Relaxed structures: P-3m1 CaO2H2(0001) on R-3m Ca2Pt3O8(0001)

3 cells of CaO2H2(0001) on 1 of Ca2Pt3O8(0001), with [01-10] along [1-210]; the film is strained by +0.6% and +0.6% in the plane and −0.4% along its normal. The learned potential PET-MAD placed the film on the substrate, for up to three pairs of terminations. DFT then relaxed up to 6 Å on each side of the interface, with the rest of the substrate held and the rest of the film rigid, and the same atoms of each slab alone.

The interface (22 Ca, 24 H, 64 O and 15 Pt atoms), relaxed in r2SCAN+rVV10:
125
Lattice="6.2275 0 0 -3.1138 5.3932 0 0 0 57.6" pbc="T T F"
Ca 6.223 0.005 7.164
O 1.746 1.011 7.808
O 4.475 1.016 7.805
O 3.114 3.379 7.807
O 0.001 3.599 7.884
Pt 3.113 0.012 8.873
Pt 1.563 2.697 8.873
Pt 4.664 2.698 8.872
O 3.111 1.802 9.862
O -0.001 1.978 9.948
O 1.402 4.41 9.949
O -1.403 4.41 9.951
Ca 0 0.002 11.133
Ca 0 3.596 11.739
O 0 1.61 12.886
O -1.72 4.588 12.886
O 1.72 4.588 12.886
O 3.114 1.798 13.014
Pt 1.557 0.899 13.977
Pt 4.671 0.899 13.977
Pt 3.114 3.595 13.977
O 0 0 14.941
O 3.114 0.188 15.069
O 1.72 2.603 15.069
O 4.508 2.603 15.069
Ca 0 3.595 16.203
Ca 3.114 1.798 16.855
O -1.394 2.791 17.989
O 1.394 2.791 17.989
O 0 5.205 17.989
O 0 0 18.117
Pt 0 1.798 19.081
Pt -1.557 4.494 19.081
Pt 1.557 4.494 19.081
O 0 3.595 20.044
O 1.394 0.805 20.172
O 4.833 0.805 20.172
O 3.114 3.783 20.172
Ca 3.114 1.798 21.306
Ca 0 0 21.959
O 1.72 0.993 23.092
O 4.508 0.993 23.092
O 3.114 3.408 23.092
O 0 3.595 23.22
Pt 3.114 0 24.183
Pt -1.557 2.697 24.183
Pt 1.557 2.697 24.183
O 3.114 1.798 25.147
O 0 1.986 25.275
O -1.394 4.4 25.275
O 1.394 4.4 25.275
Ca 0.001 0 26.409
Ca 0.002 3.595 27.05
O 0.005 1.613 28.194
O -1.715 4.583 28.194
O 1.717 4.586 28.194
O 3.116 1.796 28.316
Pt 1.564 0.899 29.277
Pt 4.67 0.901 29.276
Pt 3.115 3.589 29.277
O -3.111 5.392 30.24
O 3.118 0.191 30.341
O 1.726 2.597 30.342
O 4.506 2.6 30.341
Ca 0.003 3.594 31.235
H 3.989 0.356 32.058
H 1.434 1.765 32.059
H 3.929 3.272 32.059
O 1.013 1.895 32.933
O -1.975 3.571 32.933
O 0.971 5.321 32.933
Ca 2.044 0.023 34.082
Ca 5.191 1.757 34.085
Ca 2.115 3.615 34.084
O 0.003 0.001 35.238
O 3.117 1.798 35.225
O 0.003 3.596 35.196
H 3.109 1.792 36.189
H 0.001 3.603 36.16
H -3.104 5.389 36.202
H 4.153 0.001 36.74
H 1.04 1.812 36.74
H -2.064 3.58 36.74
O 4.158 0.001 37.703
O 1.044 1.799 37.703
O -2.069 3.596 37.703
Ca 2.082 0.001 38.842
Ca -1.032 1.799 38.842
Ca 2.082 3.596 38.842
O 0.005 0 39.98
O 3.118 1.798 39.98
O 0.005 3.596 39.98
H 3.12 1.796 40.947
H 0.006 3.593 40.947
H -3.108 5.391 40.947
H 4.16 0.002 41.447
H 1.047 1.799 41.447
H -2.067 3.597 41.447
O 4.158 0.001 42.414
O 1.044 1.799 42.414
O -2.069 3.596 42.414
Ca 2.082 0.001 43.553
Ca -1.032 1.799 43.553
Ca 2.082 3.596 43.553
O 0.005 0 44.691
O 3.118 1.798 44.691
O 0.005 3.596 44.691
H 3.123 1.796 45.653
H 0.009 3.593 45.653
H -3.104 5.391 45.653
H 4.173 0.002 46.229
H 1.06 1.8 46.229
H -2.054 3.597 46.229
O 4.174 0.009 47.19
O 1.06 1.806 47.19
O -2.054 3.604 47.19
Ca 2.099 0.008 48.331
Ca -1.015 1.806 48.331
Ca 2.099 3.604 48.331
O 0.021 0.009 49.455
O 3.134 1.807 49.455
O 0.021 3.604 49.455
H 0.028 0.001 50.413
H 3.142 1.798 50.413
H 0.028 3.596 50.413

The strained slab of P-3m1 CaO2H2(0001) alone (12 Ca, 24 H and 24 O atoms), relaxed in r2SCAN+rVV10:
60
Lattice="6.2275 0 0 -3.1138 5.3932 0 0 0 32" pbc="T T F"
H 4.16 0.004 6.792
H 1.046 1.801 6.792
H -2.067 3.599 6.792
O 4.157 0.004 7.752
O 1.043 1.802 7.752
O -2.07 3.6 7.752
Ca 2.082 0.005 8.878
Ca -1.032 1.802 8.878
Ca 2.082 3.6 8.878
O 0.006 0.005 10.014
O 3.12 1.803 10.014
O 0.006 3.6 10.014
H 0.005 0.002 10.978
H 3.119 1.8 10.978
H 0.005 3.598 10.978
H 4.161 0.001 11.543
H 1.047 1.799 11.543
H -2.067 3.596 11.543
O 4.162 0.002 12.507
O 1.048 1.8 12.507
O -2.066 3.598 12.507
Ca 2.086 0.002 13.645
Ca -1.028 1.8 13.645
Ca 2.086 3.598 13.645
O 0.008 0.002 14.783
O 3.122 1.799 14.783
O 0.008 3.597 14.783
H 3.124 1.797 15.75
H 0.01 3.595 15.75
H -3.104 5.392 15.75
H 4.164 0.003 16.251
H 1.05 1.8 16.251
H -2.063 3.598 16.251
O 4.162 0.002 17.218
O 1.048 1.8 17.218
O -2.066 3.598 17.218
Ca 2.086 0.002 18.356
Ca -1.028 1.8 18.356
Ca 2.086 3.598 18.356
O 0.008 0.002 19.494
O 3.122 1.799 19.494
O 0.008 3.597 19.494
H 3.127 1.797 20.456
H 0.013 3.595 20.456
H -3.1 5.392 20.456
H 4.177 0.003 21.032
H 1.063 1.801 21.032
H -2.05 3.599 21.032
O 4.178 0.01 21.994
O 1.064 1.807 21.994
O -2.05 3.605 21.994
Ca 2.103 0.01 23.134
Ca -1.011 1.807 23.134
Ca 2.103 3.605 23.134
O 0.024 0.01 24.259
O 3.138 1.808 24.259
O 0.024 3.606 24.259
H 0.032 0.002 25.217
H 3.146 1.8 25.217
H 0.032 3.597 25.217
